Relaxed surfaces of LaRhO3 (Cmcm)

Miller indices refer to the conventional cell with roughly a = 3.2 Å, b = 10.2 Å, c = 7.5 Å. A slab's termination, or an adsorbate's site, needn't be the most stable one. Unless it was free, the lattice is the bulk crystal's, which may come from another functional.

A (130) slab (10 La, 30 O and 10 Rh atoms), relaxed in r2SCAN:
50
Lattice="6.9549 0 0 0 7.6505 0 0 0 26.1048" pbc="T T F"
La 1.775 1.913 7.894
O 4.091 1.913 7.934
O 6.583 0.319 8.251
O 6.583 3.506 8.251
Rh 4.566 0.033 8.546
Rh 4.566 3.792 8.546
O 2.476 4.099 8.693
O 2.476 7.377 8.693
La 0.635 5.738 8.857
O 5.178 5.738 8.901
La 6.27 1.913 10.109
O 1.716 1.913 10.189
O 4.224 0.342 10.485
O 4.224 3.483 10.485
Rh 2.19 3.827 10.75
Rh 2.19 7.648 10.75
O 0.17 4.207 11.002
O 0.17 7.269 11.002
O 2.75 5.738 11.231
La 5.187 5.738 11.294
La 3.913 1.913 12.505
O 6.292 1.913 12.522
O 1.909 0.353 12.813
O 1.909 3.472 12.813
Rh 6.81 0 13.052
Rh 6.81 3.825 13.052
O 4.755 4.178 13.292
O 4.755 7.298 13.292
O 0.372 5.738 13.583
La 2.751 5.738 13.599
La 1.477 1.913 14.811
O 3.914 1.913 14.873
O 6.495 0.382 15.103
O 6.495 3.443 15.103
Rh 4.475 0.002 15.354
Rh 4.475 3.823 15.354
O 2.44 4.167 15.619
O 2.44 7.308 15.619
O 4.949 5.738 15.916
La 0.394 5.738 15.996
O 1.487 1.913 17.204
La 6.029 1.913 17.248
O 4.188 0.274 17.412
O 4.188 3.552 17.412
Rh 2.098 3.858 17.559
Rh 2.098 7.618 17.559
O 0.081 4.144 17.854
O 0.081 7.331 17.854
O 2.573 5.738 18.171
La 4.889 5.738 18.21

A (152) slab (14 La, 42 O and 14 Rh atoms), relaxed in r2SCAN:
70
Lattice="9.217 0 0 4.0574 8.7064 0 0 0 25.6677" pbc="T T F"
La 4.144 6.953 7.936
O 11.168 7.651 7.92
O 8.381 6 8.026
O 5.123 3.191 8.234
O 2.461 0.032 8.3
Rh 3.943 1.6 8.371
O 3.105 5.104 8.404
Rh 10.379 5.73 8.376
La 7.355 4.002 8.642
O 9.784 3.787 8.687
La 0.955 1.403 9.38
O 7.689 1.821 9.415
O 4.991 0.41 9.534
O 5.609 5.961 9.599
Rh 11.016 8.651 9.725
Rh 4.39 4.296 9.773
O 3.195 2.626 9.864
La 7.752 7.171 9.869
O 12.978 8.082 9.902
O 10.295 6.704 10.115
La 10.696 4.278 10.929
O 8.173 4.754 10.925
O 5.576 3.279 11.111
O 2.163 0.153 11.215
Rh 7.556 2.789 11.313
Rh 4.979 7.16 11.284
O 3.701 5.499 11.38
O 9.532 2.28 11.503
O 6.881 0.837 11.67
La 4.376 1.252 11.742
La 11.31 7.143 12.449
O 8.801 7.615 12.455
O 6.161 6.159 12.619
Rh 1.499 1.308 12.834
O 2.753 2.994 12.778
Rh 8.136 5.661 12.834
O 4.302 8.329 12.89
O 10.111 5.163 13.049
O 7.471 3.707 13.213
La 4.962 4.18 13.219
La 7.839 1.364 13.926
O 5.334 1.779 13.998
O 2.683 0.336 14.165
O 3.354 5.824 14.288
Rh 2.076 4.162 14.383
Rh 8.716 8.534 14.354
O 10.052 2.463 14.453
O 10.696 8.044 14.556
O 8.099 6.569 14.743
La 5.577 7.045 14.738
O 5.977 4.619 15.553
O 3.294 3.241 15.766
La 8.52 4.152 15.799
O 13.077 8.696 15.804
Rh 5.256 2.671 15.943
Rh 11.882 7.026 15.894
O 7.223 2.206 16.134
O 10.663 5.361 16.069
O 4.526 0.795 16.253
La 2.043 1.213 16.287
La 8.917 7.32 17.025
O 6.488 7.536 16.98
Rh 8.272 1.017 17.296
Rh 5.893 5.593 17.292
O 3.951 6.218 17.264
O 9.753 2.584 17.368
O 11.149 8.131 17.434
O 7.891 5.322 17.642
O 5.104 3.672 17.748
La 2.911 4.369 17.732

A (131) slab (10 La, 30 O and 10 Rh atoms), relaxed in r2SCAN with the first 19 atoms held:
50
Lattice="6.9549 0 0 2.3667 7.9939 0 0 0 26.1314" pbc="T T F"
O 4.279 6.397 11.355
O 2.737 3.995 11.455
La 5.124 3.974 11.522
Rh 2.221 5.978 11.506
La 6.274 7.981 11.489
O 8.66 7.961 11.556
O 7.119 5.559 11.657
O 1.912 1.38 12.256
Rh 6.81 1.645 12.615
O 4.752 1.91 12.973
O 1.912 5.725 13.573
La 2.758 3.302 13.74
O 7.326 3.323 13.674
Rh 6.81 5.306 13.724
La 3.907 7.309 13.707
O 6.294 7.289 13.774
O 4.752 4.887 13.875
O 6.501 0.708 14.475
Rh 4.443 0.973 14.833
O 6.289 2.855 8.039
Rh 4.362 3.211 8.478
O 2.399 3.291 8.675
La 7.569 4.749 9.091
La 6.378 0.791 9.169
O 5.168 4.814 9.239
O 6.558 7.082 9.234
O 1.721 0.649 9.351
Rh 4.53 6.719 9.413
O 2.499 6.314 9.468
O 4.169 2.088 10.069
Rh 2.14 2.315 10.416
O 7.069 2.583 10.77
O 2.434 1.227 15.17
O 6.462 5.088 15.815
O 4.89 2.642 15.942
La 7.307 2.642 15.926
Rh 4.421 4.637 15.932
O 3.958 6.643 16.029
O 2.385 4.244 16.081
La 8.552 6.723 16.11
O 4.162 0.065 16.795
Rh 2.077 0.44 17.053
O 7.025 0.701 17.335
Rh 1.987 3.931 18.049
O 4.08 4.324 17.995
La 4.921 1.963 18.137
La 6.007 5.719 18.084
O 2.566 2.005 18.174
O 6.909 3.538 18.235
O 8.236 5.855 18.258

A (151) slab (28 La, 84 O and 28 Rh atoms), relaxed in r2SCAN:
140
Lattice="9.6054 0 0 -3.8933 15.6648 0 0 0 27.1556" pbc="T T F"
O 3.822 5.446 7.678
La 1.372 6.415 7.952
O 6.149 13.024 8.034
La 4.197 14.196 7.985
Rh 5.499 4.458 8.081
O 7.767 0.866 8.436
O -0.799 6.501 8.433
O 1.021 8.691 8.405
O 1.987 14.388 8.631
Rh 5.745 0.714 8.817
O 5.145 2.688 8.804
Rh -1.028 8.507 8.815
O -1.567 10.432 8.907
O 3.701 0.477 9.064
O 6.563 8.257 9.054
O 1.113 4.467 9.282
La 5.771 10.755 9.261
O 3.825 12.302 9.388
La -2.154 14.364 9.356
La 2.775 2.682 9.499
Rh -1.026 4.786 9.483
La 4.539 6.919 9.474
O 6.602 5.141 9.58
Rh 1.826 12.693 9.691
O -0.158 13.09 9.841
O 1.022 1.24 10.001
O 2.216 6.92 10.047
O 3.912 9.226 9.97
O 5.077 14.732 10.084
Rh 8.593 1.057 10.293
Rh 1.87 8.935 10.267
O 8.164 3.049 10.478
O 1.447 10.895 10.538
O 6.544 0.817 10.642
O -0.179 8.613 10.613
O 3.897 4.785 10.888
La -0.901 11.059 11.021
O -2.892 12.578 10.954
La 5.824 3.233 11.113
Rh 1.872 5.186 11.091
La 7.367 7.142 11.111
Rh 4.692 13.015 11.147
La 0.536 14.998 11.163
O -0.16 5.582 11.279
O 2.656 13.409 11.345
O 3.854 1.757 11.636
O 6.73 9.591 11.625
O 5.062 7.282 11.738
O -1.762 15.048 11.718
Rh 1.804 1.377 11.944
Rh 4.701 9.305 11.923
O 1.467 3.422 12.087
O 4.276 11.285 12.147
O 2.646 8.991 12.241
O -0.227 1.13 12.276
O 6.754 5.124 12.576
La -0.849 3.572 12.713
Rh 4.693 5.535 12.721
La 0.635 7.497 12.748
O -0.021 12.969 12.667
La 1.937 11.372 12.818
Rh -2.082 13.351 12.784
La 3.465 15.344 12.783
O 2.647 5.928 12.897
O 5.472 13.761 12.945
O 6.73 2.11 13.245
O -0.025 9.902 13.265
O -1.678 7.643 13.356
O 1.172 15.464 13.439
Rh 4.675 1.798 13.578
Rh -2.075 9.63 13.578
O 4.285 3.796 13.716
O -2.471 11.618 13.799
O 2.62 1.486 13.91
O 5.481 9.358 13.891
O -0.016 5.499 14.211
La 3.52 7.889 14.337
O 2.809 13.332 14.259
La 0.594 0.024 14.443
La 1.992 3.916 14.372
Rh 7.539 5.909 14.372
La 4.822 11.764 14.407
Rh 0.763 13.726 14.435
O 5.477 6.292 14.489
O -1.298 14.137 14.58
O -0.029 2.466 14.879
O 2.811 10.27 14.914
O 1.18 7.976 15.008
O 7.883 0.174 15.069
Rh 7.545 2.219 15.211
Rh 0.756 9.956 15.232
O 7.219 4.212 15.438
O 0.394 11.978 15.418
O 5.496 1.839 15.52
O -1.274 9.67 15.53
O 2.801 5.852 15.811
O 5.617 13.678 15.876
La 3.526 0.363 16.043
La 4.92 4.263 15.992
Rh 0.764 6.246 16.009
La -1.91 12.119 16.045
La 6.357 8.202 16.135
Rh 3.585 14.075 16.065
O -1.257 6.682 16.202
O 1.559 14.476 16.267
O 2.806 2.779 16.513
O 5.635 10.648 16.543
O 4.01 8.365 16.618
O 1.186 0.547 16.677
Rh 0.757 2.539 16.863
Rh 3.587 10.326 16.889
O 0.38 4.529 17.072
O 3.24 12.341 17.109
O 8.327 2.356 17.154
O 1.545 10.035 17.185
O 5.615 6.171 17.315
Rh 3.63 6.567 17.465
O -1.146 14.12 17.576
La 6.575 0.914 17.657
La 0.917 12.342 17.682
Rh -3.123 14.475 17.673
La 7.611 4.897 17.799
O 1.631 6.958 17.767
La -0.315 8.506 17.895
O 4.343 14.794 17.873
O 5.649 3.119 18.091
O -1.107 11.003 18.101
O 7.023 8.828 18.248
Rh 3.604 2.882 18.338
Rh 6.484 10.753 18.341
O 4.204 0.908 18.351
O 3.47 4.872 18.525
O 1.582 2.73 18.72
O 6.255 12.76 18.722
O 4.435 10.569 18.751
O -0.693 6.237 19.121
Rh -0.043 14.803 19.075
La 1.26 5.064 19.171
La 4.084 12.846 19.204
O 1.634 13.815 19.477
